Relaxed structures from a DFT study of Co at the coincidence interface of Ir(111) with N-terminated TiN(111)

They can include metastable forms and reference structures, such as a clean host or a free molecule. Learned potentials proposed many of the starting structures, and made any amorphous part.

A periodic cell (CoIr92N52Ti39, net moment 2.1 μB), relaxed in r2SCAN with the first 42 atoms held:
184
Lattice="10.8748 0 0 -5.4374 9.4178 0 0.0246 1.0838 21.7513" pbc="T T T"
Ti 7.55 0.943 17.796
Ti -0.409 1.743 17.827
Ti 2.505 2.425 17.762
Ti 5.468 3.04 17.786
Ti 0.479 4.67 17.812
Ti 3.389 5.272 17.8
Ti 1.255 7.512 17.805
Ti 4.16 8.182 17.803
Ti -3.866 8.955 17.81
Ti -0.899 9.644 17.826
Ti 8.428 3.881 17.874
Ti 6.262 5.952 17.871
Ti -1.74 6.808 17.893
N 5.825 1.366 18.747
N 0.884 2.955 18.691
N 3.794 3.553 18.684
N -2.586 10.158 18.69
N 8.801 2.199 18.814
N 6.695 4.219 18.769
N -1.159 5.136 18.775
N 1.765 5.807 18.752
N 4.616 6.474 18.802
N -3.465 7.292 18.777
N -0.461 7.974 18.8
N 5.375 9.483 18.754
N 2.506 8.688 18.97
Ir 9.23 3.09 20.644
Ir 5.172 5.687 20.643
Ir -1.414 7.909 20.645
Ir 1.109 3.146 20.675
Ir 3.842 3.274 20.67
Ir 6.533 3.368 20.664
Ir -0.319 5.431 20.665
Ir 2.393 5.567 20.666
Ir 1.184 7.924 20.712
Ir 3.858 7.929 20.713
Ir 6.763 7.881 20.669
Ir 2.51 10.25 20.707
Ir 5.287 10.157 20.667
Ir -2.848 10.258 20.674
Ir -0.138 10.369 20.663
Ir 7.953 5.562 20.823
Ir -0.232 1.309 1.116
Ir 2.491 1.342 1.106
Ir 7.892 1.32 1.113
Ir 5.186 1.37 1.115
Ir 1.109 3.662 1.115
Ir 3.825 3.706 1.117
Ir -0.199 6.028 1.113
Ir 2.487 6.029 1.143
Ir 5.219 6.076 1.109
Ir -4.26 8.402 1.113
Ir -1.558 8.414 1.119
Ir 1.125 8.409 1.143
Ir 3.866 8.395 1.137
Ir -1.601 3.645 1.151
Ir 6.525 3.717 1.152
Ir -2.895 6.066 1.155
Ir 9.287 0.546 3.338
Ir 1.127 0.56 3.334
Ir 6.563 0.55 3.331
Ir -0.239 2.905 3.338
Ir 2.479 2.911 3.345
Ir 1.137 5.263 3.338
Ir 3.862 5.273 3.346
Ir 6.578 5.261 3.335
Ir 2.5 7.616 3.331
Ir 5.222 7.618 3.324
Ir 3.837 0.563 3.35
Ir 5.212 2.905 3.356
Ir 7.923 2.903 3.352
Ir -1.587 5.257 3.363
Ir -2.948 7.616 3.359
Ir -0.219 7.623 3.357
Ir 1.132 2.127 5.574
Ir 3.839 2.131 5.57
Ir 6.556 2.119 5.573
Ir 9.287 2.118 5.571
Ir -0.213 4.482 5.562
Ir 2.501 4.492 5.554
Ir 5.219 4.473 5.563
Ir 7.94 4.47 5.578
Ir -1.584 6.837 5.56
Ir 1.138 6.842 5.566
Ir 3.863 6.831 5.575
Ir 6.579 6.823 5.564
Ir -2.96 9.192 5.573
Ir -0.246 9.193 5.569
Ir 2.487 9.189 5.571
Ir 5.203 9.184 5.562
Ir -0.251 1.337 7.781
Ir 7.909 1.317 7.79
Ir 2.443 1.369 7.823
Ir 5.159 1.36 7.787
Ir -1.556 3.673 7.782
Ir 1.194 3.748 7.787
Ir 3.881 3.705 7.765
Ir 6.581 3.659 7.805
Ir -2.93 6.036 7.799
Ir 5.234 5.976 7.796
Ir -0.217 6.08 7.783
Ir 2.532 6.091 7.786
Ir -4.332 8.366 7.796
Ir -1.645 8.411 7.799
Ir 1.109 8.439 7.784
Ir 3.866 8.406 7.783
Ir 6.378 0.708 9.937
Ir 0.001 2.926 9.95
Ir 2.746 3.141 9.939
Ir 6.685 5.079 9.943
Ir -1.498 5.231 9.935
Ir 1.219 5.406 9.937
Ir -0.298 7.703 9.933
Ir 2.498 7.864 9.934
Ir 3.594 0.564 9.972
Ir 8.169 2.713 9.953
Ir 5.12 7.365 9.954
Co -3.055 7.52 9.957
Ir -4.623 9.802 9.961
N 3.723 3.609 11.662
N 4.624 6.561 11.738
N 5.907 1.404 11.76
N 8.748 2.156 11.783
N 0.767 2.867 11.812
N 6.657 4.393 11.797
N 1.649 5.757 11.846
N 2.555 8.67 11.763
N 5.434 9.454 11.754
N 2.965 0.666 11.854
N -1.299 5.084 11.909
N -3.318 7.269 11.857
N -0.385 7.92 11.9
Ti 4.232 1.916 12.619
Ti 4.941 4.847 12.632
Ti 7.088 2.689 12.713
Ti 2.065 4.044 12.689
Ti 2.928 6.99 12.729
Ti 5.866 7.753 12.745
Ti 1.27 1.167 12.759
Ti -0.887 3.358 12.779
Ti 7.897 5.596 12.78
Ti -0.002 6.228 12.799
Ti -2.047 8.416 12.787
Ti 0.894 9.152 12.768
Ti 3.771 9.908 12.787
N 5.428 3.123 14.042
N 7.528 0.949 14.077
N -0.433 1.693 14.084
N 2.505 2.415 14.059
N 8.348 3.858 14.11
N 0.408 4.582 14.114
N 3.362 5.302 14.051
N 6.267 6.038 14.1
N -1.682 6.756 14.148
N 1.269 7.477 14.107
N 4.192 8.204 14.072
N -3.769 8.933 14.107
N -0.828 9.65 14.096
Ti 3.783 3.617 15.217
Ti 5.862 1.402 15.26
Ti 8.743 2.151 15.298
Ti 0.801 2.904 15.265
Ti 6.684 4.332 15.291
Ti -1.271 5.075 15.328
Ti 1.716 5.798 15.283
Ti 4.619 6.538 15.279
Ti -3.365 7.259 15.317
Ti -0.391 7.948 15.323
Ti 2.526 8.674 15.295
Ti 5.4 9.441 15.291
Ti -2.506 10.142 15.26
N 1.243 1.213 16.447
N 4.182 1.917 16.431
N 2.108 4.104 16.436
N 7.106 2.635 16.483
N -0.842 3.384 16.483
N 5.021 4.816 16.458
N 7.937 5.549 16.523
N 0.016 6.285 16.495
N 2.934 6.999 16.497
N 5.834 7.728 16.491
N -2.098 8.448 16.483
N 0.843 9.166 16.5
N 3.755 9.896 16.508

A slab (CoIr93N52Ti39, net moment 1.9 μB), relaxed in r2SCAN with the first 42 atoms held:
185
Lattice="10.8748 0 0 -5.4374 9.4178 0 0 0 32.82" pbc="T T F"
Ti 7.55 0.943 12.436
Ti 2.505 2.425 12.401
Ti 5.468 3.04 12.425
Ti 3.389 5.272 12.439
Ti 1.255 7.512 12.445
Ti 4.16 8.182 12.442
Ti -3.866 8.955 12.449
Ti 4.538 0.226 12.466
Ti -0.409 1.743 12.467
Ti 8.428 3.881 12.514
Ti 0.479 4.67 12.451
Ti 6.262 5.952 12.511
Ti -1.74 6.808 12.533
N 2.851 0.74 13.329
N 0.884 2.955 13.33
N 3.794 3.553 13.324
N 10.812 0.065 13.394
N 5.825 1.366 13.387
N 6.695 4.219 13.409
N -1.159 5.136 13.415
N 1.765 5.807 13.392
N 4.616 6.474 13.442
N -3.465 7.292 13.416
N -0.461 7.974 13.44
N 8.801 2.199 13.454
N 2.506 8.688 13.609
Ir -0.15 0.739 15.307
Ir 2.589 0.84 15.314
Ir 7.947 0.832 15.347
Ir 5.299 0.951 15.302
Ir -1.645 3.09 15.284
Ir 1.109 3.146 15.314
Ir 3.842 3.274 15.309
Ir 6.533 3.368 15.304
Ir -0.319 5.431 15.304
Ir 2.393 5.567 15.305
Ir 5.172 5.687 15.282
Ir -4.112 7.881 15.308
Ir -1.414 7.909 15.284
Ir 1.184 7.924 15.351
Ir 3.858 7.929 15.352
Ir -2.922 5.562 15.462
N 2.925 0.716 6.504
N 5.857 1.442 6.51
N 8.781 2.174 6.516
N 0.832 2.898 6.504
N 3.768 3.619 6.501
N 6.696 4.344 6.516
N -1.258 5.071 6.519
N 1.671 5.795 6.51
N 4.605 6.517 6.514
N -3.347 7.238 6.519
N -0.422 7.961 6.517
N 2.509 8.69 6.512
N 5.435 9.414 6.511
Ti 1.253 1.207 7.239
Ti 4.18 1.926 7.235
Ti 2.093 4.101 7.236
Ti 5.021 4.828 7.249
Ti 2.932 7 7.25
Ti 9.198 0.482 7.252
Ti 7.104 2.654 7.256
Ti -0.841 3.379 7.256
Ti -2.928 5.551 7.268
Ti 0.001 6.269 7.261
Ti 5.859 7.729 7.259
Ti -2.091 8.445 7.256
Ti 0.834 9.167 7.252
N 4.594 0.233 8.787
N 7.529 0.961 8.792
N -0.42 1.693 8.787
N 2.508 2.411 8.777
N 5.444 3.137 8.788
N 8.366 3.868 8.808
N 0.41 4.591 8.793
N 3.35 5.306 8.782
N 6.28 6.03 8.807
N -1.681 6.755 8.811
N 1.252 7.483 8.793
N 4.181 8.206 8.791
N -3.766 8.923 8.794
Ti 10.839 0.026 9.909
Ti 2.92 0.706 9.874
Ti 5.849 1.399 9.902
Ti 8.75 2.167 9.927
Ti 0.82 2.911 9.877
Ti 3.782 3.62 9.865
Ti 6.695 4.333 9.919
Ti -1.252 5.077 9.928
Ti 1.712 5.805 9.905
Ti 4.616 6.544 9.922
Ti -3.357 7.245 9.925
Ti -0.401 7.939 9.932
Ti 2.511 8.685 9.914
N 9.194 0.479 11.139
N 1.239 1.211 11.084
N 4.182 1.914 11.078
N 7.116 2.635 11.124
N -0.839 3.385 11.118
N 2.102 4.109 11.08
N 5.026 4.821 11.108
N 0.012 6.288 11.13
N 2.932 7.006 11.136
N 5.836 7.729 11.127
N -2.101 8.445 11.119
N 0.84 9.166 11.138
N -2.93 5.551 11.16
Ir 1.196 0.067 17.504
Ir 3.901 0.08 17.518
Ir 6.59 0.082 17.53
Ir 9.327 0.065 17.529
Ir -0.204 2.394 17.506
Ir 2.516 2.422 17.495
Ir 7.919 2.41 17.5
Ir 5.214 2.456 17.502
Ir -1.571 4.729 17.543
Ir 1.135 4.745 17.503
Ir 3.85 4.791 17.505
Ir 6.552 4.807 17.538
Ir -2.876 7.148 17.547
Ir -0.175 7.114 17.515
Ir 2.508 7.117 17.532
Ir 5.239 7.163 17.5
Ir 1.156 1.636 19.726
Ir 3.873 1.647 19.742
Ir 6.59 1.646 19.718
Ir 9.309 1.633 19.723
Ir -0.21 3.987 19.729
Ir 2.513 3.989 19.73
Ir 5.233 3.997 19.74
Ir 7.948 3.989 19.733
Ir 1.159 6.338 19.733
Ir 3.872 6.348 19.73
Ir 6.588 6.345 19.735
Ir -2.92 8.693 19.742
Ir -0.189 8.707 19.743
Ir 2.519 8.698 19.723
Ir 5.239 8.699 19.716
Ir -1.567 6.343 19.75
Ir -0.206 0.849 21.951
Ir 2.515 0.861 21.963
Ir 5.24 0.853 21.959
Ir 7.952 0.85 21.956
Ir -1.57 3.207 21.957
Ir 1.165 3.206 21.95
Ir 3.875 3.203 21.968
Ir 6.577 3.213 21.955
Ir -2.925 5.561 21.965
Ir -0.197 5.55 21.962
Ir 2.516 5.567 21.963
Ir 5.233 5.561 21.971
Ir -4.278 7.918 21.95
Ir -1.564 7.91 21.98
Ir 1.165 7.917 21.964
Ir 3.879 7.903 21.955
Ir 1.147 0.062 24.144
Ir 3.889 0.074 24.148
Ir 6.596 0.07 24.145
Ir -1.574 4.771 24.15
Ir -2.929 7.129 24.145
Ir -0.187 7.136 24.145
Ir 9.315 0.054 24.161
Ir -0.225 2.411 24.159
Ir 2.531 2.43 24.167
Ir 7.937 2.432 24.164
Ir 5.231 2.467 24.217
Ir 1.174 4.783 24.155
Ir 3.876 4.779 24.203
Ir 6.541 4.771 24.221
Ir 2.553 7.107 24.212
Ir 5.206 7.091 24.214
Ir 1.14 1.606 26.32
Ir 3.843 1.612 26.309
Ir 6.639 1.617 26.301
Co 9.313 1.635 26.311
Ir 2.384 3.915 26.303
Ir -0.239 3.993 26.32
Ir 7.97 3.962 26.304
Ir -1.542 6.347 26.323
Ir 1.118 6.331 26.306
Ir 6.712 6.416 26.297
Ir -2.909 8.715 26.326
Ir -0.169 8.718 26.325
Ir 2.523 8.748 26.3
Ir 5.219 8.731 26.303

A slab (CoIr93N52Ti39, net moment 2 μB), relaxed in r2SCAN with the first 42 atoms held:
185
Lattice="10.8748 0 0 -5.4374 9.4178 0 0 0 32.82" pbc="T T F"
Ti 7.55 0.943 12.436
Ti 2.505 2.425 12.401
Ti 5.468 3.04 12.425
Ti 3.389 5.272 12.439
Ti 1.255 7.512 12.445
Ti 4.16 8.182 12.442
Ti -3.866 8.955 12.449
Ti 4.538 0.226 12.466
Ti -0.409 1.743 12.467
Ti 8.428 3.881 12.514
Ti 0.479 4.67 12.451
Ti 6.262 5.952 12.511
Ti -1.74 6.808 12.533
N 2.851 0.74 13.329
N 0.884 2.955 13.33
N 3.794 3.553 13.324
N 10.812 0.065 13.394
N 5.825 1.366 13.387
N 6.695 4.219 13.409
N -1.159 5.136 13.415
N 1.765 5.807 13.392
N 4.616 6.474 13.442
N -3.465 7.292 13.416
N -0.461 7.974 13.44
N 8.801 2.199 13.454
N 2.506 8.688 13.609
Ir -0.15 0.739 15.307
Ir 2.589 0.84 15.314
Ir 7.947 0.832 15.347
Ir 5.299 0.951 15.302
Ir -1.645 3.09 15.284
Ir 1.109 3.146 15.314
Ir 3.842 3.274 15.309
Ir 6.533 3.368 15.304
Ir -0.319 5.431 15.304
Ir 2.393 5.567 15.305
Ir 5.172 5.687 15.282
Ir -4.112 7.881 15.308
Ir -1.414 7.909 15.284
Ir 1.184 7.924 15.351
Ir 3.858 7.929 15.352
Ir -2.922 5.562 15.462
N 2.925 0.715 6.503
N 5.857 1.442 6.509
N 8.781 2.173 6.516
N 0.832 2.898 6.505
N 3.768 3.619 6.501
N 6.696 4.343 6.516
N -1.258 5.071 6.52
N 1.671 5.795 6.511
N 4.605 6.517 6.514
N -3.347 7.237 6.519
N -0.422 7.96 6.517
N 2.509 8.69 6.512
N 5.434 9.413 6.511
Ti 1.254 1.206 7.239
Ti 4.18 1.925 7.234
Ti 2.093 4.101 7.236
Ti 5.021 4.828 7.249
Ti 2.932 6.999 7.25
Ti 9.198 0.482 7.252
Ti 7.104 2.653 7.256
Ti -0.841 3.378 7.256
Ti -2.929 5.551 7.268
Ti 0.001 6.269 7.261
Ti 5.859 7.728 7.258
Ti -2.091 8.445 7.256
Ti 0.834 9.167 7.251
N 4.594 0.233 8.787
N 7.529 0.962 8.792
N -0.42 1.693 8.787
N 2.508 2.41 8.778
N 5.444 3.137 8.788
N 8.366 3.868 8.808
N 0.41 4.591 8.794
N 3.35 5.306 8.783
N 6.28 6.029 8.807
N -1.681 6.755 8.812
N 1.252 7.483 8.794
N 4.181 8.206 8.792
N -3.767 8.923 8.794
Ti 10.839 0.026 9.909
Ti 2.92 0.705 9.873
Ti 5.849 1.399 9.901
Ti 8.75 2.166 9.926
Ti 0.82 2.91 9.877
Ti 3.782 3.62 9.865
Ti 6.695 4.333 9.918
Ti -1.253 5.076 9.927
Ti 1.712 5.804 9.905
Ti 4.617 6.544 9.922
Ti -3.357 7.244 9.926
Ti -0.402 7.939 9.931
Ti 2.511 8.684 9.913
N 9.194 0.479 11.139
N 1.239 1.211 11.084
N 4.182 1.914 11.078
N 7.115 2.634 11.124
N -0.84 3.385 11.119
N 2.102 4.109 11.08
N 5.027 4.821 11.108
N 0.012 6.288 11.13
N 2.931 7.006 11.136
N 5.837 7.729 11.127
N -2.101 8.445 11.119
N 0.84 9.166 11.138
N -2.93 5.551 11.16
Ir 1.195 0.067 17.502
Ir 3.9 0.079 17.514
Ir 6.588 0.082 17.528
Ir 9.326 0.065 17.528
Ir -0.204 2.394 17.506
Ir 2.516 2.421 17.495
Ir 7.919 2.409 17.499
Ir 5.213 2.456 17.501
Ir -1.57 4.727 17.543
Ir 1.135 4.745 17.504
Ir 3.849 4.791 17.512
Ir 6.553 4.806 17.54
Ir -2.876 7.149 17.546
Ir -0.174 7.112 17.514
Ir 2.507 7.117 17.532
Ir 5.238 7.162 17.502
Ir 1.155 1.637 19.727
Ir 3.872 1.642 19.734
Ir 6.591 1.645 19.717
Ir 9.309 1.632 19.724
Ir -0.21 3.986 19.729
Ir 2.51 3.986 19.738
Ir 5.236 3.996 19.744
Ir 7.949 3.988 19.734
Ir 1.157 6.338 19.735
Ir 6.591 6.347 19.734
Ir 3.873 6.352 19.735
Ir -2.917 8.696 19.737
Ir -0.194 8.707 19.738
Ir 2.517 8.7 19.721
Ir 5.239 8.702 19.716
Ir -1.568 6.341 19.75
Ir -4.276 7.922 21.947
Ir 5.239 0.848 21.956
Ir -0.209 0.854 21.955
Ir 2.513 0.86 21.962
Ir 7.954 0.853 21.956
Ir -1.569 3.202 21.96
Ir 1.164 3.204 21.957
Ir 3.874 3.197 21.969
Ir 6.579 3.209 21.953
Ir -0.201 5.547 21.966
Ir -2.921 5.56 21.965
Ir 2.512 5.565 21.965
Ir 5.238 5.559 21.972
Ir -1.565 7.912 21.974
Ir 1.161 7.922 21.959
Ir 3.879 7.911 21.955
Ir 1.166 4.779 24.147
Ir 1.128 0.072 24.159
Ir 3.886 0.066 24.153
Ir 6.608 0.078 24.168
Ir 9.311 0.087 24.194
Ir -0.234 2.406 24.198
Ir 2.533 2.436 24.17
Ir 7.954 2.418 24.186
Ir 5.231 2.457 24.192
Ir -1.577 4.759 24.163
Ir 3.896 4.769 24.212
Ir 6.558 4.761 24.192
Ir -2.926 7.127 24.151
Ir -0.194 7.136 24.151
Ir 2.533 7.122 24.157
Ir 5.218 7.098 24.165
Ir 1.193 1.623 26.307
Ir 3.851 1.6 26.31
Ir 6.606 1.679 26.293
Ir -0.206 4.038 26.306
Ir 2.43 3.968 26.299
Ir 7.926 3.96 26.293
Ir -1.563 6.339 26.328
Ir 1.154 6.345 26.321
Co 3.873 6.331 26.274
Ir 6.652 6.409 26.303
Ir -2.93 8.707 26.337
Ir -0.182 8.719 26.334
Ir 2.517 8.68 26.299
Ir 5.209 8.655 26.3

A slab (CoIr93N52Ti39, net moment 2.1 μB), relaxed in r2SCAN with the first 42 atoms held:
185
Lattice="10.8748 0 0 -5.4374 9.4178 0 0 0 32.82" pbc="T T F"
Ti 7.55 0.943 12.436
Ti 2.505 2.425 12.401
Ti 5.468 3.04 12.425
Ti 3.389 5.272 12.439
Ti 1.255 7.512 12.445
Ti 4.16 8.182 12.442
Ti -3.866 8.955 12.449
Ti 4.538 0.226 12.466
Ti -0.409 1.743 12.467
Ti 8.428 3.881 12.514
Ti 0.479 4.67 12.451
Ti 6.262 5.952 12.511
Ti -1.74 6.808 12.533
N 2.851 0.74 13.329
N 0.884 2.955 13.33
N 3.794 3.553 13.324
N 10.812 0.065 13.394
N 5.825 1.366 13.387
N 6.695 4.219 13.409
N -1.159 5.136 13.415
N 1.765 5.807 13.392
N 4.616 6.474 13.442
N -3.465 7.292 13.416
N -0.461 7.974 13.44
N 8.801 2.199 13.454
N 2.506 8.688 13.609
Ir -0.15 0.739 15.307
Ir 2.589 0.84 15.314
Ir 7.947 0.832 15.347
Ir 5.299 0.951 15.302
Ir -1.645 3.09 15.284
Ir 1.109 3.146 15.314
Ir 3.842 3.274 15.309
Ir 6.533 3.368 15.304
Ir -0.319 5.431 15.304
Ir 2.393 5.567 15.305
Ir 5.172 5.687 15.282
Ir -4.112 7.881 15.308
Ir -1.414 7.909 15.284
Ir 1.184 7.924 15.351
Ir 3.858 7.929 15.352
Ir -2.922 5.562 15.462
Co 3.349 5.315 5.586
N 3.761 3.646 6.423
N 1.698 5.789 6.429
N 4.585 6.501 6.436
N 2.927 0.723 6.497
N 5.846 1.453 6.501
N 8.78 2.174 6.507
N 0.835 2.897 6.513
N 6.695 4.349 6.524
N -1.244 5.075 6.511
N -3.354 7.237 6.511
N -0.418 7.957 6.508
N 2.505 8.689 6.518
N 5.431 9.4 6.503
Ti 1.253 1.185 7.249
Ti 4.168 1.954 7.229
Ti 9.204 0.491 7.262
Ti 7.106 2.644 7.267
Ti -0.853 3.381 7.268
Ti 2.043 4.056 7.335
Ti 5.085 4.814 7.348
Ti -2.909 5.563 7.277
Ti 0.03 6.266 7.251
Ti 2.915 7.066 7.347
Ti 5.843 7.708 7.252
Ti -2.09 8.445 7.257
Ti 0.815 9.179 7.26
N 4.597 0.233 8.768
N 7.526 0.967 8.779
N -0.424 1.687 8.774
N 2.511 2.418 8.759
N 5.438 3.144 8.769
N 8.373 3.868 8.796
N 0.422 4.592 8.772
N 3.35 5.307 8.796
N 6.271 6.029 8.785
N -1.683 6.753 8.792
N 1.258 7.476 8.772
N 4.177 8.197 8.772
N -3.769 8.926 8.774
Ti 10.835 0.018 9.912
Ti 2.92 0.705 9.875
Ti 5.848 1.402 9.904
Ti 8.752 2.165 9.931
Ti 0.814 2.901 9.893
Ti 3.782 3.626 9.893
Ti 6.708 4.331 9.934
Ti -1.247 5.079 9.93
Ti 1.715 5.804 9.929
Ti 4.609 6.537 9.944
Ti -3.36 7.243 9.926
Ti -0.402 7.939 9.929
Ti 2.506 8.692 9.928
N 9.194 0.479 11.139
N 1.239 1.208 11.081
N 4.181 1.912 11.077
N 7.116 2.635 11.124
N -0.838 3.383 11.118
N 2.1 4.105 11.086
N 5.029 4.82 11.115
N 0.01 6.288 11.129
N 2.931 7.009 11.143
N 5.838 7.73 11.127
N -2.101 8.446 11.111
N 0.837 9.167 11.136
N -2.927 5.552 11.156
Ir 1.196 0.066 17.503
Ir 3.902 0.078 17.518
Ir 6.591 0.081 17.528
Ir 9.327 0.063 17.527
Ir -0.203 2.392 17.505
Ir 2.517 2.419 17.496
Ir 7.92 2.409 17.498
Ir 5.214 2.454 17.503
Ir -1.57 4.726 17.542
Ir 1.136 4.744 17.504
Ir 3.849 4.789 17.509
Ir 6.553 4.804 17.538
Ir -2.875 7.147 17.547
Ir -0.174 7.112 17.514
Ir 2.507 7.116 17.531
Ir 5.239 7.161 17.5
Ir 1.157 1.634 19.725
Ir 3.874 1.643 19.742
Ir 6.592 1.643 19.716
Ir 9.31 1.631 19.723
Ir -0.209 3.984 19.728
Ir 2.511 3.985 19.735
Ir 5.236 3.994 19.744
Ir 7.949 3.986 19.732
Ir -1.567 6.34 19.748
Ir 1.16 6.335 19.734
Ir 3.872 6.348 19.734
Ir 6.589 6.343 19.732
Ir -2.919 8.69 19.741
Ir -0.188 8.705 19.742
Ir 2.52 8.696 19.721
Ir 5.24 8.698 19.714
Ir -4.276 7.917 21.948
Ir -0.208 0.849 21.95
Ir 5.244 0.848 21.958
Ir 7.957 0.848 21.954
Ir 2.513 0.856 21.963
Ir -1.568 3.199 21.957
Ir 1.164 3.201 21.956
Ir 3.876 3.196 21.972
Ir 6.582 3.207 21.954
Ir -0.199 5.545 21.963
Ir -2.921 5.556 21.962
Ir 2.515 5.564 21.967
Ir 5.237 5.559 21.972
Ir -1.562 7.907 21.977
Ir 1.166 7.916 21.963
Ir 3.88 7.904 21.953
Ir 1.134 0.06 24.147
Ir 3.893 0.064 24.146
Ir 1.176 4.78 24.148
Ir -2.925 7.126 24.139
Ir -0.19 7.136 24.143
Ir 6.61 0.072 24.161
Ir 9.314 0.068 24.176
Ir -0.235 2.399 24.189
Ir 2.533 2.426 24.16
Ir 7.954 2.415 24.18
Ir 5.23 2.461 24.197
Ir -1.578 4.753 24.153
Ir 3.881 4.776 24.2
Ir 6.543 4.768 24.197
Ir 2.552 7.103 24.193
Ir 5.208 7.088 24.191
Ir 1.177 1.595 26.3
Ir 3.847 1.599 26.306
Ir 6.619 1.663 26.286
Ir 2.387 3.911 26.294
Ir -0.225 4.023 26.299
Ir 7.925 3.953 26.29
Ir -1.548 6.34 26.325
Ir 1.115 6.332 26.304
Ir 6.709 6.411 26.293
Ir -2.913 8.705 26.328
Ir -0.166 8.714 26.328
Ir 2.556 8.701 26.286
Ir 5.193 8.688 26.289

A slab (CoIr92N52Ti39, net moment 2.6 μB), relaxed in r2SCAN with the first 42 atoms held:
184
Lattice="10.8748 0 0 -5.4374 9.4178 0 0 0 32.82" pbc="T T F"
Ti 7.55 0.943 12.436
Ti 2.505 2.425 12.401
Ti 5.468 3.04 12.425
Ti 3.389 5.272 12.439
Ti 1.255 7.512 12.445
Ti 4.16 8.182 12.442
Ti -3.866 8.955 12.449
Ti 4.538 0.226 12.466
Ti -0.409 1.743 12.467
Ti 8.428 3.881 12.514
Ti 0.479 4.67 12.451
Ti 6.262 5.952 12.511
Ti -1.74 6.808 12.533
N 2.851 0.74 13.329
N 0.884 2.955 13.33
N 3.794 3.553 13.324
N 10.812 0.065 13.394
N 5.825 1.366 13.387
N 6.695 4.219 13.409
N -1.159 5.136 13.415
N 1.765 5.807 13.392
N 4.616 6.474 13.442
N -3.465 7.292 13.416
N -0.461 7.974 13.44
N 8.801 2.199 13.454
N 2.506 8.688 13.609
Ir -0.15 0.739 15.307
Ir 2.589 0.84 15.314
Ir 7.947 0.832 15.347
Ir 5.299 0.951 15.302
Ir -1.645 3.09 15.284
Ir 1.109 3.146 15.314
Ir 3.842 3.274 15.309
Ir 6.533 3.368 15.304
Ir -0.319 5.431 15.304
Ir 2.393 5.567 15.305
Ir 5.172 5.687 15.282
Ir -4.112 7.881 15.308
Ir -1.414 7.909 15.284
Ir 1.184 7.924 15.351
Ir 3.858 7.929 15.352
Ir -2.922 5.562 15.462
N 2.925 0.716 6.504
N 5.857 1.442 6.509
N 8.781 2.174 6.516
N 0.832 2.898 6.505
N 3.768 3.619 6.501
N 6.696 4.344 6.517
N -1.258 5.071 6.519
N 1.671 5.795 6.51
N 4.605 6.517 6.514
N -3.348 7.238 6.519
N -0.422 7.961 6.517
N 2.509 8.69 6.512
N 5.435 9.414 6.512
Ti 1.253 1.207 7.239
Ti 4.18 1.926 7.235
Ti 2.093 4.101 7.236
Ti 5.021 4.828 7.25
Ti 9.198 0.482 7.252
Ti 7.104 2.653 7.256
Ti -0.841 3.379 7.256
Ti -2.928 5.551 7.268
Ti 0.001 6.269 7.261
Ti 2.932 7 7.25
Ti 5.859 7.729 7.259
Ti -2.091 8.445 7.256
Ti 0.834 9.167 7.252
N 4.594 0.233 8.787
N 7.529 0.962 8.792
N -0.42 1.693 8.787
N 2.508 2.411 8.778
N 5.444 3.137 8.788
N 8.366 3.868 8.808
N 0.41 4.591 8.793
N 3.35 5.306 8.783
N 6.28 6.03 8.807
N -1.682 6.755 8.812
N 1.252 7.483 8.794
N 4.181 8.206 8.792
N -3.767 8.923 8.794
Ti 10.839 0.026 9.908
Ti 2.92 0.706 9.874
Ti 5.849 1.399 9.902
Ti 8.75 2.167 9.926
Ti 0.819 2.911 9.877
Ti 3.782 3.619 9.865
Ti 6.695 4.333 9.918
Ti -1.253 5.077 9.928
Ti 1.712 5.805 9.905
Ti 4.616 6.544 9.922
Ti -3.357 7.245 9.926
Ti -0.401 7.939 9.932
Ti 2.511 8.685 9.914
N 9.194 0.479 11.139
N 1.239 1.211 11.084
N 4.182 1.914 11.078
N 7.115 2.635 11.124
N -0.84 3.385 11.118
N 2.102 4.109 11.08
N 5.027 4.821 11.108
N 0.012 6.287 11.13
N 2.932 7.006 11.136
N 5.836 7.729 11.127
N -2.101 8.445 11.12
N 0.84 9.166 11.138
N -2.93 5.551 11.16
Ir 1.196 0.067 17.501
Ir 3.901 0.08 17.514
Ir 6.584 0.079 17.536
Ir 9.329 0.062 17.53
Ir -0.203 2.394 17.504
Ir 2.516 2.421 17.495
Ir 7.919 2.413 17.502
Ir 5.212 2.456 17.502
Ir -1.569 4.728 17.54
Ir 1.135 4.745 17.503
Ir 3.849 4.791 17.508
Ir 6.55 4.807 17.537
Ir -2.876 7.148 17.549
Ir -0.175 7.112 17.511
Ir 2.507 7.115 17.531
Ir 5.239 7.161 17.498
Ir 1.156 1.635 19.724
Ir 3.871 1.645 19.742
Ir 6.591 1.647 19.714
Ir 9.308 1.633 19.719
Ir -0.212 3.987 19.727
Ir 2.509 3.987 19.735
Ir 5.235 3.997 19.744
Ir 7.948 3.988 19.728
Ir -1.572 6.343 19.75
Ir 1.157 6.338 19.734
Ir 6.591 6.346 19.738
Ir 3.872 6.351 19.733
Ir -2.923 8.69 19.742
Ir -0.192 8.706 19.741
Ir 2.519 8.699 19.718
Ir 5.239 8.7 19.711
Ir -0.209 0.852 21.948
Ir 2.512 0.85 21.965
Ir 5.242 0.852 21.957
Ir 7.954 0.852 21.95
Ir -1.571 3.204 21.954
Ir 1.162 3.204 21.953
Ir 3.874 3.2 21.97
Ir 6.581 3.212 21.951
Ir -2.922 5.57 21.976
Ir -0.21 5.554 21.964
Ir 2.514 5.569 21.965
Ir 5.245 5.569 21.973
Ir -4.272 7.918 21.962
Ir -1.56 7.912 21.972
Ir 1.165 7.92 21.962
Ir 3.879 7.909 21.95
Ir 1.136 0.058 24.144
Ir 3.881 0.053 24.141
Ir -1.585 4.766 24.148
Ir 1.172 4.787 24.146
Co -2.908 7.139 24.13
Ir -0.208 7.14 24.139
Ir 6.605 0.076 24.153
Ir 9.311 0.072 24.163
Ir -0.236 2.406 24.182
Ir 2.532 2.428 24.158
Ir 7.95 2.42 24.167
Ir 5.23 2.47 24.193
Ir 3.883 4.783 24.197
Ir 6.554 4.783 24.193
Ir 2.555 7.106 24.188
Ir 5.222 7.1 24.187
Ir 6.72 6.424 26.235
Ir 1.177 1.599 26.292
Ir 3.85 1.605 26.297
Ir 6.621 1.665 26.279
Ir 2.384 3.916 26.288
Ir -0.228 4.032 26.291
Ir 7.926 3.961 26.277
Ir 1.116 6.342 26.295
Ir -1.569 6.357 26.285
Ir -2.915 8.691 26.288
Ir -0.177 8.714 26.314
Ir 2.555 8.71 26.278
Ir 5.195 8.694 26.276
